Relaxed crystal structures

K4PdH4Te (P4/mmm), relaxed in r2SCAN:
{"group": "P4/mmm", "cell": {"a": 5.794, "c": 7.963}, "sites": [["K", "4i", 0, 0.5, 0.2387], ["Pd", "1a", 0, 0, 0], ["H", "4j", 0.2006, 0.2006, 0], ["Te", "1d", 0.5, 0.5, 0.5]]}

K5PdSbH2 (P4/mmm), relaxed in r2SCAN:
{"group": "P4/mmm", "cell": {"a": 5.634, "c": 8.675}, "sites": [["K", "4i", 0, 0.5, 0.2297], ["K", "1b", 0, 0, 0.5], ["Pd", "1a", 0, 0, 0], ["H", "2g", 0, 0, 0.1922], ["Sb", "1d", 0.5, 0.5, 0.5]]}

K4PdH4Te (I4/mmm), relaxed in r2SCAN:
{"group": "I4/mmm", "cell": {"a": 7.988, "c": 8.22}, "sites": [["K", "8f", 0.25, 0.25, 0.25], ["Pd", "2a", 0, 0, 0], ["H", "8i", 0.2076, 0, 0], ["Te", "2b", 0, 0, 0.5]]}

CsKPdI6 (F-43m), relaxed in r2SCAN:
{"group": "F-43m", "cell": {"a": 12.157}, "sites": [["Pd", "4a", 0, 0, 0], ["K", "4b", 0.5, 0.5, 0.5], ["Cs", "4c", 0.25, 0.25, 0.25], ["I", "24f", 0.2219, 0, 0]]}

K4PdH4Te (C2/m), relaxed in r2SCAN:
{"group": "C2/m", "cell": {"a": 9.778, "b": 5.814, "c": 9.808, "beta": 107.38}, "sites": [["Pd", "2a", 0, 0, 0], ["Te", "2d", 0, 0.5, 0.5], ["K", "4i", 0.1268, 0, 0.3698], ["K", "4i", 0.3789, 0, 0.1223], ["H", "8j", 0.1042, 0.1998, 0.0968]]}
